Relaxed point defects in Sr2Sc2O5 (C2/m)

Each is one defect in a periodic cell, named by the atoms that it adds and removes. Nearby atoms may have rearranged, and its site needn't be the most stable one. Unless it was free, the lattice is the bulk crystal's, which may come from another functional.

Mg in place of one Sc atom (MgO40Sc15Sr16, charge -1), relaxed in r2SCAN:
72
Lattice="2.4216 8.2987 -5.5996 2.4216 -8.2987 -5.5996 -9.0639 0 -5.4594" pbc="T T T"
O -3.867 0.001 -13.609
Sr -1.54 -0.001 -12.838
Sc -4.678 -4.135 -11.83
Mg -4.667 0.003 -11.806
Sc -4.679 4.135 -11.829
O 1.118 -0.001 -11.593
O -4.619 -6.228 -11.458
O -4.626 -2.081 -11.49
O -4.625 2.08 -11.488
O -4.62 6.227 -11.456
O -0.899 -2.09 -11.132
O -0.9 2.088 -11.135
O -2.919 -4.155 -10.704
O -2.92 4.153 -10.702
O -2.885 -0.001 -10.644
Sc -2.892 -2.048 -10.372
Sc 2.868 0 -10.441
Sc -2.891 2.045 -10.37
Sc -2.859 -6.22 -10.344
Sc -2.858 6.218 -10.342
Sr -0.342 -4.119 -9.411
Sr -6.076 -2.055 -9.366
Sr -0.377 -0.001 -9.429
Sr -6.075 2.053 -9.366
Sr -0.344 4.119 -9.413
Sr -6.098 -6.251 -9.294
Sr -6.097 6.252 -9.29
O 2.06 -4.124 -8.652
O 1.985 -0.001 -8.705
O 2.058 4.123 -8.655
O -3.674 -6.221 -8.566
O -3.696 -2.082 -8.582
O -3.695 2.081 -8.58
O -3.674 6.221 -8.565
O -0.512 -6.212 -8.095
O -0.509 -2.065 -8.065
O -0.51 2.065 -8.066
O -0.512 6.21 -8.096
O -6.272 -4.131 -8.006
O -6.265 -0.001 -7.993
O -6.271 4.129 -8.007
Sr 1.881 -6.216 -7.324
Sr 1.925 -2.017 -7.309
Sr -3.865 -0.002 -7.266
Sr 1.923 2.018 -7.31
Sr 1.882 6.214 -7.326
Sr -3.883 -4.14 -7.247
Sr -3.883 4.141 -7.248
Sc -1.372 -6.227 -6.335
Sc -1.346 -2.076 -6.303
Sc -1.346 2.075 -6.304
Sc -1.372 6.226 -6.336
Sc -7.098 -0.001 -6.223
O -1.293 -4.152 -5.965
O -1.289 -0.001 -5.95
O -1.292 4.15 -5.964
O 2.413 -4.161 -5.604
O 2.42 0 -5.595
O 2.412 4.159 -5.606
O -3.315 -2.073 -5.535
O -3.315 2.072 -5.535
O 0.385 -6.229 -5.201
O 0.4 -2.081 -5.166
O 0.398 2.08 -5.165
O 0.387 6.228 -5.202
O -5.335 -0.001 -5.101
Sc 0.463 -4.159 -4.829
Sc 0.48 0 -4.829
Sc 0.463 4.158 -4.827
Sr -2.765 -0.001 -3.811
O -0.365 0 -3.057
O -0.01 -0.001 -0.027

Mg in place of one Sc atom (MgO40Sc15Sr16, charge +1), loosely relaxed in r2SCAN:
72
Lattice="2.4216 8.2987 -5.5996 2.4216 -8.2987 -5.5996 -9.0639 0 -5.4594" pbc="T T T"
O -4.18 0 -16.359
O -3.362 0 -13.148
Sr -0.98 0 -13.129
Mg -5.104 0 -12.148
Sc -4.766 4.191 -11.951
Sc -4.766 -4.19 -11.95
O -4.756 -2.101 -11.796
O -4.756 2.102 -11.796
O -2.991 0 -11.652
O -4.681 -6.237 -11.431
O -4.68 6.237 -11.432
O 1.114 0 -11.331
O -0.911 -2.001 -11.075
O -0.911 2.001 -11.076
O -2.969 -4.115 -10.871
O -2.969 4.117 -10.873
Sc -2.949 -2.058 -10.763
Sc -2.948 2.059 -10.764
O 2.801 -2.078 -10.645
O 2.802 2.079 -10.645
Sc -2.91 -6.174 -10.381
Sc -2.91 6.175 -10.381
Sc 2.939 0 -10.303
Sr -6.043 -1.956 -9.451
Sr -6.043 1.958 -9.452
Sr -0.534 0.001 -9.364
Sr -0.422 -4.102 -9.344
Sr -0.422 4.103 -9.344
Sr -6.107 -6.165 -9.206
Sr -6.106 6.165 -9.207
O -3.573 -1.824 -8.928
O -3.572 1.826 -8.928
O -3.7 -6.066 -8.598
O 1.996 -4.163 -8.551
O 1.996 4.164 -8.55
O -3.699 6.066 -8.597
O 2.77 0 -8.348
O -6.271 -3.985 -8.091
O -6.272 3.986 -8.09
O -0.635 -6.275 -8.003
O -0.497 -2.039 -7.962
O -0.496 2.04 -7.961
O -0.634 6.275 -8.002
O -6.218 0.001 -7.907
Sr -3.857 -3.942 -7.4
Sr -3.858 3.941 -7.401
Sr 1.807 -6.208 -7.235
Sr 1.852 -2.119 -7.236
Sr -3.855 0.001 -7.247
Sr 1.853 2.119 -7.237
Sr 1.808 6.21 -7.234
Sc -1.361 -6.208 -6.173
Sc -1.326 -2.067 -6.195
Sc -7.123 0 -6.167
Sc -1.326 2.068 -6.195
Sc -1.361 6.209 -6.173
O -1.301 -4.143 -5.84
O -1.292 0 -5.821
O -1.301 4.144 -5.841
O 2.377 -4.179 -5.586
O -3.374 -2.063 -5.628
O -3.374 2.064 -5.628
O 2.377 4.179 -5.585
O 2.351 0.001 -5.487
O 0.394 -2.074 -5.042
O 0.394 2.075 -5.042
O -5.404 0 -4.922
Sc 0.47 -4.134 -4.697
Sc 0.452 0 -4.686
Sc 0.469 4.134 -4.698
Sr -2.761 0 -3.784
O -0.368 0.001 -2.887

Mg in place of one Sc atom (MgO40Sc15Sr16, atomic moments summing to 0.9 μB), loosely relaxed in r2SCAN:
72
Lattice="2.4216 8.2987 -5.5996 2.4216 -8.2987 -5.5996 -9.0639 0 -5.4594" pbc="T T T"
O -3.747 0 -13.674
Sr -1.443 0 -12.882
Mg -4.811 0 -11.954
Sc -4.709 -4.161 -11.871
Sc -4.709 4.161 -11.872
O -4.672 -2.079 -11.595
O -4.672 2.08 -11.596
O -4.664 -6.234 -11.458
O -4.665 6.235 -11.46
O 1.097 0 -11.315
O -0.929 -2.1 -11.129
O -0.929 2.101 -11.13
O -2.897 0 -10.782
O -2.965 4.155 -10.751
O -2.964 -4.154 -10.75
Sc -2.944 -2.045 -10.473
Sc -2.944 2.046 -10.473
Sc -2.895 -6.213 -10.35
Sc 2.98 0 -10.384
Sc -2.896 6.213 -10.351
Sr -0.6 0 -9.453
Sr -0.384 -4.132 -9.372
Sr -6.066 -2.006 -9.381
Sr -6.066 2.007 -9.381
Sr -0.384 4.132 -9.372
Sr -6.136 -6.141 -9.326
Sr -6.137 6.141 -9.327
O -3.747 -6.202 -8.588
O 2.016 -4.152 -8.632
O -3.631 -2.045 -8.632
O -3.631 2.046 -8.633
O 2.016 4.154 -8.631
O -3.747 6.202 -8.589
O 3.005 -0.001 -8.373
O -0.423 -2.014 -8.05
O -0.423 2.014 -8.05
O -0.591 -6.27 -8.023
O -6.288 -4.068 -8.04
O -6.239 0.001 -7.962
O -6.288 4.069 -8.039
O -0.59 6.271 -8.024
Sr 1.832 -6.23 -7.319
Sr -3.885 -4.115 -7.265
Sr 1.933 -2.085 -7.264
Sr 1.933 2.084 -7.265
Sr -3.886 4.116 -7.264
Sr 1.832 6.232 -7.319
Sr -3.871 0.001 -7.239
Sc -1.347 -2.071 -6.312
Sc -1.347 2.072 -6.312
Sc -1.376 -6.238 -6.229
Sc -7.111 0.001 -6.222
Sc -1.376 6.239 -6.23
O -1.325 0 -5.961
O -1.3 4.152 -5.951
O -1.3 -4.151 -5.949
O 2.383 -4.14 -5.619
O 2.384 4.14 -5.617
O -3.333 -2.083 -5.53
O 2.371 0.001 -5.537
O -3.333 2.083 -5.53
O 0.369 -2.077 -5.15
O 0.369 2.078 -5.151
O 0.388 -6.228 -5.106
O -5.362 0 -5.078
O 0.388 6.228 -5.108
Sc 0.441 -4.134 -4.798
Sc 0.441 0.001 -4.82
Sc 0.44 4.134 -4.799
Sr -2.785 0.001 -3.828
O -0.387 0.001 -3.043
O -0.048 0.001 -0.05

Sn in place of one Sc atom (O40Sc15SnSr16, charge +1), loosely relaxed in r2SCAN:
72
Lattice="2.4216 8.2987 -5.5996 2.4216 -8.2987 -5.5996 -9.0639 0 -5.4594" pbc="T T T"
O -3.811 -0.007 -13.709
Sr -1.418 -0.005 -12.912
Sn -4.821 -0.006 -12.024
Sc -4.714 -4.177 -11.918
Sc -4.714 4.167 -11.917
O -4.682 -2.056 -11.645
O -4.682 2.044 -11.646
O -4.639 -6.228 -11.54
O -4.639 6.218 -11.541
O 1.159 -0.006 -11.345
O -0.922 -2.043 -11.119
O -0.921 2.032 -11.118
O -6.56 -0.005 -11
O -3.047 -0.005 -10.866
O -2.979 -4.131 -10.784
O -2.978 4.12 -10.784
Sc -2.887 -6.221 -10.404
Sc -2.888 -2.071 -10.437
Sc -2.886 2.06 -10.436
Sc -2.888 6.21 -10.404
Sc 2.959 -0.006 -10.293
Sr -6.077 -6.175 -9.388
Sr -0.385 -4.199 -9.376
Sr -6.077 -2.069 -9.355
Sr -6.076 2.058 -9.353
Sr -0.382 4.188 -9.375
Sr -6.078 6.162 -9.389
Sr -0.357 -0.006 -9.332
O -3.702 -6.209 -8.632
O 2.02 -4.228 -8.622
O -3.671 -2.061 -8.649
O -3.67 2.05 -8.649
O 2.021 4.216 -8.62
O -3.702 6.198 -8.631
O 2.346 -0.005 -8.399
O -6.27 -4.132 -8.065
O -0.52 -2.098 -8.054
O -0.52 2.086 -8.054
O -6.27 4.12 -8.065
O -0.572 -6.278 -8
O -6.282 -0.005 -8.035
O -0.572 6.266 -8
Sr 1.825 -6.277 -7.287
Sr -3.859 -4.148 -7.289
Sr 1.841 -2.185 -7.315
Sr -3.875 -0.005 -7.277
Sr 1.84 2.174 -7.315
Sr -3.859 4.136 -7.287
Sr 1.825 6.265 -7.287
Sc -1.353 -2.087 -6.281
Sc -7.114 -0.005 -6.271
Sc -1.353 2.075 -6.281
Sc -1.345 -6.251 -6.207
Sc -1.345 6.239 -6.207
O -1.288 -4.162 -5.902
O -1.294 -0.006 -5.944
O -1.287 4.15 -5.902
O 2.411 -4.157 -5.615
O 2.413 4.144 -5.614
O -3.332 -2.095 -5.532
O -3.331 2.084 -5.531
O 0.419 -2.067 -5.173
O 0.419 2.055 -5.173
O 0.409 -6.226 -5.054
O -5.364 -0.005 -5.14
O 0.408 6.214 -5.054
Sc 0.463 -4.138 -4.774
Sc 0.451 -0.006 -4.806
Sc 0.463 4.126 -4.775
Sr -2.803 -0.006 -3.812
O -0.405 -0.006 -3.072
O -0.014 -0.006 -0.021

Sn in place of one Sc atom (O40Sc15SnSr16, charge -1), loosely relaxed in r2SCAN:
72
Lattice="2.4216 8.2987 -5.5996 2.4216 -8.2987 -5.5996 -9.0639 0 -5.4594" pbc="T T T"
O -3.436 -0.003 -13.914
Sr -1.339 0 -12.885
Sn -4.696 -0.001 -12.221
Sc -4.659 -4.211 -11.766
O 1.102 -0.002 -11.788
Sc -4.66 4.208 -11.765
O -4.604 -2.184 -11.499
O -4.603 2.18 -11.501
O -4.581 -6.235 -11.228
O -4.58 6.232 -11.225
O -0.875 -2.05 -11.039
O -0.876 2.045 -11.042
O -2.953 -0.002 -10.913
O -2.882 -4.142 -10.634
Sc 2.823 -0.003 -10.582
O -2.882 4.14 -10.634
Sc -2.87 -2.038 -10.394
Sc -2.869 2.034 -10.394
Sc -2.793 -6.19 -10.17
Sc -2.791 6.187 -10.169
Sr -0.326 -4.04 -9.419
Sr -0.362 -0.004 -9.441
Sr -0.327 4.035 -9.417
Sr -6.084 -6.102 -9.25
Sr -6.086 -1.95 -9.326
Sr -6.085 1.949 -9.327
Sr -6.085 6.098 -9.25
O 1.964 -0.004 -8.821
O 2.089 -4.055 -8.67
O 2.088 4.051 -8.667
O -3.659 -1.964 -8.604
O -3.658 1.96 -8.603
O -3.56 -6.085 -8.373
O -3.548 6.082 -8.367
O -0.52 -6.154 -8.197
O -0.513 6.152 -8.199
O -0.477 -2.04 -8.031
O -0.477 2.033 -8.034
O -6.257 -4 -7.938
O -6.254 3.998 -7.938
O -6.283 -0.001 -7.745
Sr 1.865 -6.208 -7.368
Sr 1.867 6.207 -7.37
Sr 1.886 -2.018 -7.281
Sr 1.885 2.012 -7.282
Sr -3.888 -3.995 -7.203
Sr -3.887 3.991 -7.203
Sr -3.908 -0.002 -7.124
Sc -1.432 -6.195 -6.451
Sc -1.434 6.191 -6.458
Sc -1.382 -2.065 -6.307
Sc -1.382 2.06 -6.311
O -1.353 -4.145 -6.006
Sc -7.095 -0.002 -5.976
O -1.387 -0.002 -5.964
O -1.354 4.142 -6.013
O 2.398 -4.181 -5.581
O -3.356 -2.068 -5.559
O -3.355 2.064 -5.558
O 2.399 4.176 -5.578
O 0.324 -6.226 -5.323
O 2.252 -0.001 -5.256
O 0.322 6.221 -5.327
O 0.318 -2.1 -5.139
O 0.317 2.097 -5.144
Sc 0.419 -4.177 -4.87
Sc 0.418 4.174 -4.874
O -5.305 -0.002 -4.794
Sc 0.335 -0.001 -4.79
Sr -2.804 0 -3.778
O -0.476 0.001 -3.03
O -0.067 -0.002 -0.105

Sn in place of one Sc atom (O40Sc15SnSr16, atomic moments summing to 0.8 μB), loosely relaxed in r2SCAN:
72
Lattice="2.4216 8.2987 -5.5996 2.4216 -8.2987 -5.5996 -9.0639 0 -5.4594" pbc="T T T"
O -3.676 -0.005 -13.762
Sr -1.391 -0.007 -12.892
Sn -4.76 -0.006 -12.023
Sc -4.681 -4.174 -11.847
Sc -4.681 4.163 -11.845
O 1.133 -0.007 -11.551
O -4.612 -6.231 -11.451
O -4.624 -2.115 -11.505
O -4.623 2.104 -11.503
O -4.61 6.218 -11.449
O -0.898 -2.072 -11.121
O -0.899 2.058 -11.123
O -6.668 -0.007 -10.874
O -2.979 -0.006 -10.825
O -2.922 -4.147 -10.715
O -2.921 4.134 -10.714
Sc -2.857 -2.073 -10.379
Sc 2.879 -0.007 -10.419
Sc -2.856 2.06 -10.376
Sc -2.853 -6.216 -10.331
Sc -2.853 6.203 -10.329
Sr -6.077 -6.171 -9.361
Sr -0.346 -4.162 -9.409
Sr -0.353 -0.007 -9.402
Sr -0.347 4.149 -9.409
Sr -6.076 6.159 -9.36
Sr -6.077 -2.038 -9.324
Sr -6.077 2.024 -9.323
O 2.052 -4.171 -8.652
O 2.004 -0.007 -8.663
O 2.05 4.159 -8.652
O -3.677 -6.181 -8.564
O -3.657 -2.049 -8.594
O -3.658 2.035 -8.591
O -3.676 6.169 -8.562
O -0.539 -6.237 -8.076
O -0.515 -2.095 -8.085
O -0.515 2.082 -8.086
O -0.539 6.224 -8.077
O -6.268 -4.12 -8.012
O -6.268 4.106 -8.014
O -6.242 -0.007 -7.923
Sr 1.858 -6.25 -7.325
Sr -3.871 -4.128 -7.25
Sr 1.86 -2.106 -7.331
Sr 1.861 2.093 -7.333
Sr -3.873 4.115 -7.251
Sr 1.858 6.238 -7.324
Sr -3.867 -0.007 -7.212
Sc -1.362 -6.23 -6.299
Sc -1.367 -2.087 -6.327
Sc -1.367 2.073 -6.328
Sc -1.362 6.217 -6.3
Sc -7.094 -0.007 -6.177
O -1.303 -4.158 -5.958
O -1.329 -0.007 -5.991
O -1.303 4.145 -5.959
O 2.412 -4.159 -5.61
O 2.412 4.147 -5.611
O -3.325 -2.09 -5.53
O -3.325 2.078 -5.529
O 0.393 -6.226 -5.165
O 0.375 -2.08 -5.195
O 0.375 2.067 -5.198
O 0.393 6.213 -5.166
O -5.338 -0.007 -5.028
Sc 0.453 -4.146 -4.825
Sc 0.41 -0.006 -4.833
Sc 0.453 4.133 -4.825
Sr -2.791 -0.006 -3.814
O -0.41 -0.006 -3.074
O -0.027 -0.007 -0.055

Na in place of one Sr atom (NaO40Sc16Sr15, charge -1), loosely relaxed in r2SCAN:
72
Lattice="2.4216 8.2987 -5.5996 2.4216 -8.2987 -5.5996 -9.0639 0 -5.4594" pbc="T T T"
O -4.564 -0.004 -13.953
Na -1.349 -0.004 -12.918
Sc -4.736 -0.002 -11.986
Sc -4.691 -4.176 -11.922
Sc -4.693 4.172 -11.925
O -4.623 -2.085 -11.66
O -4.624 2.08 -11.663
O -4.621 -6.233 -11.511
O -4.622 6.229 -11.512
O 1.188 -0.003 -11.428
O -6.589 -0.002 -11.068
O -6.615 -4.17 -11.033
O -0.854 -2.154 -11.046
O -2.91 -0.003 -10.997
O -0.853 2.15 -11.046
O -6.615 4.164 -11.031
O -2.953 -4.153 -10.779
O -2.953 4.148 -10.784
O 2.856 -2.069 -10.622
O 2.855 2.065 -10.62
Sc -2.853 -2.051 -10.516
Sc -2.852 2.046 -10.52
Sc -2.886 -6.227 -10.363
Sc -2.885 6.222 -10.365
Sc 2.965 -0.003 -10.133
Sr -0.345 -4.151 -9.365
Sr -6.045 -2.057 -9.419
Sr -0.465 -0.002 -9.415
Sr -6.044 2.054 -9.42
Sr -0.344 4.148 -9.364
Sr -6.057 -6.205 -9.335
Sr -6.056 6.197 -9.335
O -3.656 -2.005 -8.72
O -3.654 2.003 -8.723
O -3.709 -6.24 -8.596
O 2.093 -4.191 -8.568
O 1.734 -0.004 -8.588
O 2.095 4.185 -8.566
O -3.707 6.232 -8.598
O -6.21 -4.096 -8.065
O -6.286 -0.001 -8.067
O -6.208 4.09 -8.062
O -0.541 -6.226 -8.002
O -0.563 -2.119 -8.001
O -0.563 2.114 -8.002
O -0.539 6.222 -8.001
Sr -3.82 -4.119 -7.307
Sr 1.841 -2.07 -7.334
Sr -3.85 -0.001 -7.271
Sr 1.841 2.062 -7.336
Sr -3.82 4.113 -7.304
Sr 1.836 -6.275 -7.246
Sr 1.837 6.271 -7.247
Sc -7.101 -0.002 -6.28
Sc -1.335 -6.279 -6.202
Sc -1.324 -2.089 -6.221
Sc -1.324 2.083 -6.223
Sc -1.336 6.275 -6.203
O -1.279 -0.003 -5.878
O -1.241 4.152 -5.853
O -1.24 -4.158 -5.85
O -3.322 -2.094 -5.539
O -3.322 2.09 -5.539
O -5.331 -0.002 -5.169
O 0.458 -2.067 -5.123
O 0.458 2.062 -5.124
Sc 0.48 -0.002 -4.766
Sc 0.502 -4.152 -4.742
Sc 0.5 4.147 -4.744
Sr -2.823 -0.004 -3.745
O -0.43 -0.001 -3.046
O 0.024 -0.002 -0.08

Na in place of one Sr atom (NaO40Sc16Sr15, charge +1), loosely relaxed in r2SCAN:
72
Lattice="2.4216 8.2987 -5.5996 2.4216 -8.2987 -5.5996 -9.0639 0 -5.4594" pbc="T T T"
O -3.945 -0.099 -13.509
Na -1.601 -0.238 -12.774
O -1.136 1.956 -12.31
Sc -4.539 -0.005 -11.666
O 1.011 0.038 -11.637
Sc -4.593 4.175 -11.568
Sc -4.603 -4.19 -11.496
O -4.59 2.086 -11.405
O -4.542 -2.091 -11.248
O -4.557 -6.233 -10.974
O -0.87 -2.156 -10.99
O -6.593 -0.009 -11.014
O -6.619 4.145 -11.006
O -4.571 6.233 -10.968
Sc 2.798 -0.008 -10.593
O -2.805 0.032 -10.519
O -2.778 4.124 -10.502
O -2.833 -4.182 -10.369
Sc -2.786 -2.061 -10.184
Sc -2.721 6.25 -10.09
Sc -2.613 -6.229 -9.972
Sc -2.844 2.057 -10.026
Sr -0.212 -4.128 -9.593
Sr -0.318 -0.213 -9.446
Sr -6.154 -1.979 -9.266
Sr -0.301 4.335 -9.29
Sr -6.378 6.152 -9.255
Sr -6.277 2.065 -9.227
Sr -6.198 -6.225 -9.046
O 2.146 -4.315 -8.93
O 2.05 0.046 -8.773
O 2.098 4.041 -8.769
O -1.145 2.047 -8.741
O -1.073 -6.208 -8.476
O -4.021 2.082 -8.51
O -3.623 -1.959 -8.418
O -3.898 -6.25 -8.17
O -2.996 6.168 -8.164
O -0.358 -2.236 -8.1
O -0.149 6.412 -8.118
O -6.339 -3.985 -7.798
O -6.417 -0.024 -7.685
O -6.367 4.113 -7.733
Sr 2.003 -2.171 -7.428
Sr 2.189 2.049 -7.352
Sr 2.093 6.351 -7.443
Sr 2.156 -6.222 -7.3
Sr -3.941 -3.942 -7.142
Sr -3.982 0.049 -7.134
Sr -3.958 4.131 -7.145
Sc -1.467 2.076 -6.707
Sc -1.519 6.305 -6.657
Sc -1.435 -6.267 -6.575
Sc -1.388 -2.106 -6.451
O -1.309 4.16 -6.419
O -1.338 -0.007 -6.316
O -1.473 -4.224 -6.007
Sc -7.031 0.019 -5.838
O 0.356 2.074 -5.761
O -3.282 2.108 -5.653
O 2.411 -4.134 -5.604
O 0.392 -6.23 -5.549
O -3.299 -2.046 -5.454
O 0.314 -2.082 -5.288
O 0.364 6.226 -5.273
Sc 0.393 4.151 -5.171
Sc 0.431 0.048 -5.143
Sc 0.381 -4.199 -4.984
O -5.196 0.032 -4.805
Sr -2.621 0.012 -3.962
O -0.255 0.228 -3.334
O -0.014 -0.012 -0.037

Na in place of one Sr atom (NaO40Sc16Sr15, charge +3, atomic moments summing to 1.7 μB), loosely relaxed in r2SCAN:
72
Lattice="2.4216 8.2987 -5.5996 2.4216 -8.2987 -5.5996 -9.0639 0 -5.4594" pbc="T T T"
O -2.895 0.401 -13.775
O -1.956 1.334 -13.766
Na -1.158 -0.453 -12.629
Sc -4.816 0.022 -11.991
Sc -4.669 4.221 -11.883
Sc -4.655 -4.208 -11.724
O -4.579 -2.056 -11.711
O -4.637 2.091 -11.723
O 1.08 -0.002 -11.415
O -4.623 6.253 -11.411
O -4.655 -6.232 -11.148
O -0.911 -2.159 -11.077
O -0.896 2.174 -11.121
O -6.591 -0.001 -11.025
O -2.949 0.015 -10.891
O -2.951 4.161 -10.738
O 2.783 -2.07 -10.623
Sc -2.903 2.07 -10.559
O -2.972 -4.173 -10.519
Sc -2.896 -2.033 -10.478
Sc 2.967 0.01 -10.443
Sc -2.872 6.205 -10.314
Sc -2.691 -6.244 -10.208
Sr -0.62 0.043 -9.493
Sr -0.431 -4.036 -9.353
Sr -6.059 2.055 -9.402
Sr -0.341 4.131 -9.398
Sr -6.46 -6.006 -9.331
Sr -6.093 -1.987 -9.333
Sr -6.132 6.119 -9.271
O -3.627 2.029 -8.733
O 2.187 4.102 -8.745
O 1.909 -4.244 -8.632
O -3.607 -1.935 -8.648
O -3.762 6.136 -8.55
O -1.663 -6.195 -8.388
O 3.301 0.101 -8.432
O -0.366 -1.907 -8.082
O -0.4 2.026 -8.054
O -6.117 -4.032 -7.996
O -0.549 6.191 -8.009
O -6.393 0.09 -7.911
O -6.348 3.991 -7.94
Sr 1.953 -2.124 -7.37
Sr 2.11 -6.259 -7.327
Sr -3.792 -3.995 -7.271
Sr 1.91 2.144 -7.278
Sr -3.87 4.058 -7.259
Sr 1.877 6.215 -7.34
Sr -3.912 0.057 -7.245
Sc -1.503 -6.267 -6.376
Sc -1.337 -1.999 -6.377
Sc -1.314 2.073 -6.319
O -1.304 -4.131 -6.154
Sc -1.353 6.196 -6.214
Sc -7.071 0.03 -6.072
O -1.347 0.03 -5.918
O -1.283 4.124 -5.924
O 2.417 -4.094 -5.603
O -3.379 2.093 -5.644
O 2.418 4.172 -5.594
O 2.405 8.267 -5.586
O -3.33 -2.088 -5.544
O 0.397 -6.231 -5.423
O 0.378 -2.041 -5.217
O 0.43 2.058 -5.155
Sc 0.402 -4.114 -5.001
O -5.289 0.005 -4.996
Sc 0.405 0.006 -4.785
Sc 0.426 4.116 -4.76
Sr -2.849 -0.098 -3.807
O -0.525 0.024 -3.061

Na in place of one Sr atom (NaO40Sc16Sr15, atomic moments summing to 0.8 μB), loosely relaxed in r2SCAN:
72
Lattice="2.4216 8.2987 -5.5996 2.4216 -8.2987 -5.5996 -9.0639 0 -5.4594" pbc="T T T"
O -3.788 -0.059 -13.783
Na -1.557 -0.056 -13.034
Sc -4.767 -0.005 -11.995
Sc -4.676 4.222 -11.862
Sc -4.641 -4.242 -11.733
O -4.659 2.092 -11.694
O -4.65 -2.097 -11.595
O 1.116 0.002 -11.394
O -4.619 6.252 -11.361
O -4.614 -6.249 -11.27
O -0.895 -2.143 -11.025
O -6.635 0 -10.994
O -0.869 2.155 -10.996
O -2.945 0.007 -10.93
O -2.942 4.154 -10.767
O -2.925 -4.17 -10.573
Sc -2.887 -2.04 -10.479
Sc -2.893 2.061 -10.546
Sc 2.982 0.011 -10.448
Sc -2.855 6.205 -10.251
Sc -2.782 -6.245 -10.01
Sr -0.575 0.022 -9.537
Sr -0.378 -4.066 -9.4
Sr -6.06 -1.965 -9.351
Sr -6.061 2.022 -9.373
Sr -0.35 4.1 -9.391
Sr -6.063 6.045 -9.273
Sr -6.135 -6.108 -9.221
O 1.987 -4.187 -8.664
O -3.638 2.015 -8.731
O 2.064 4.114 -8.699
O -3.59 -1.935 -8.647
O -3.7 6.105 -8.501
O -3.907 -6.197 -8.41
O 2.985 0.054 -8.391
O -1.061 -6.258 -8.323
O -0.371 -1.962 -8.059
O -0.532 6.235 -8.061
O -6.265 -3.971 -8.017
O -0.412 1.999 -8.033
O -6.291 0.042 -7.893
O -6.291 3.994 -7.934
Sr 1.928 -6.248 -7.32
Sr -3.86 -4.031 -7.276
Sr 1.935 -2.149 -7.3
Sr 1.901 2.135 -7.268
Sr 1.859 6.238 -7.344
Sr -3.885 0.064 -7.183
Sr -3.873 4.018 -7.206
Sc -1.498 -6.273 -6.376
Sc -1.33 -2.055 -6.349
Sc -1.329 2.066 -6.299
Sc -1.418 6.264 -6.305
O -1.287 -4.152 -6.08
Sc -7.055 0.03 -6.09
O -1.301 -0.003 -5.95
O -1.282 4.157 -5.991
O 2.409 -4.16 -5.63
O -3.31 2.072 -5.621
O 2.405 4.156 -5.605
O -3.312 -2.079 -5.533
O 0.363 -6.239 -5.325
O 0.395 -2.085 -5.18
O 0.413 2.075 -5.145
O 0.364 6.241 -5.129
Sc 0.43 -4.171 -4.895
O -5.3 0.001 -4.943
Sc 0.431 -0.005 -4.825
Sc 0.419 4.154 -4.827
Sr -2.791 -0.058 -3.86
O -0.438 0.014 -3.082
O -0.048 -0.003 -0.113

Na in place of one Sr atom (NaO40Sc16Sr15, charge +2, atomic moments summing to 0.8 μB), loosely relaxed in r2SCAN:
72
Lattice="2.4216 8.2987 -5.5996 2.4216 -8.2987 -5.5996 -9.0639 0 -5.4594" pbc="T T T"
O -3.016 0.377 -13.776
O -1.978 1.269 -13.753
Na -1.258 -0.52 -12.659
Sc -4.787 0.03 -12.018
Sc -4.657 4.217 -11.898
Sc -4.649 -4.206 -11.73
O -4.575 -2.057 -11.706
O -4.643 2.093 -11.713
O 1.087 -0.003 -11.416
O -4.632 6.252 -11.409
O -4.653 -6.229 -11.179
O -0.867 2.183 -11.064
O -0.906 -2.159 -11.05
O -6.578 -0.001 -11.025
O -2.956 0.009 -10.874
O -2.932 4.15 -10.806
O 2.779 -2.069 -10.629
Sc -2.895 2.063 -10.55
O -2.964 -4.176 -10.534
Sc -2.897 -2.022 -10.46
Sc 2.969 0.007 -10.451
Sc -2.875 6.185 -10.307
Sc -2.696 -6.254 -10.2
Sr -0.602 0.042 -9.509
Sr -6.047 2.063 -9.407
Sr -0.338 4.125 -9.376
Sr -6.417 -6.022 -9.342
Sr -0.43 -4.033 -9.347
Sr -6.08 -1.983 -9.337
Sr -6.085 6.143 -9.258
O -3.627 2.038 -8.728
O 2.159 4.098 -8.747
O 1.904 -4.24 -8.639
O -3.618 -1.956 -8.634
O -3.715 6.073 -8.565
O -1.683 -6.187 -8.375
O 3.239 0.083 -8.436
O -0.365 -1.907 -8.069
O -6.139 -4.023 -8.022
O -0.396 2.014 -8.029
O -0.513 6.201 -7.999
O -6.381 0.092 -7.918
O -6.355 4.006 -7.949
Sr 1.957 -2.124 -7.365
Sr 2.104 -6.254 -7.323
Sr -3.805 -4.019 -7.264
Sr 1.916 2.138 -7.274
Sr -3.873 4.05 -7.254
Sr 1.88 6.216 -7.332
Sr -3.9 0.051 -7.243
Sc -1.516 -6.274 -6.362
Sc -1.329 -2.004 -6.362
Sc -1.313 2.069 -6.301
O -1.283 -4.133 -6.156
Sc -1.359 6.204 -6.229
Sc -7.06 0.027 -6.075
O -1.328 0.026 -5.9
O -1.281 4.126 -5.924
O 2.42 -4.098 -5.622
O -3.367 2.082 -5.618
O 2.418 4.179 -5.596
O 2.403 8.268 -5.599
O -3.3 -2.099 -5.52
O 0.399 -6.23 -5.414
O 0.392 -2.045 -5.203
O 0.436 2.063 -5.146
Sc 0.407 -4.123 -4.99
O -5.284 0.001 -5.012
Sc 0.422 0.008 -4.778
Sc 0.431 4.128 -4.761
Sr -2.847 -0.104 -3.811
O -0.519 0.028 -3.062
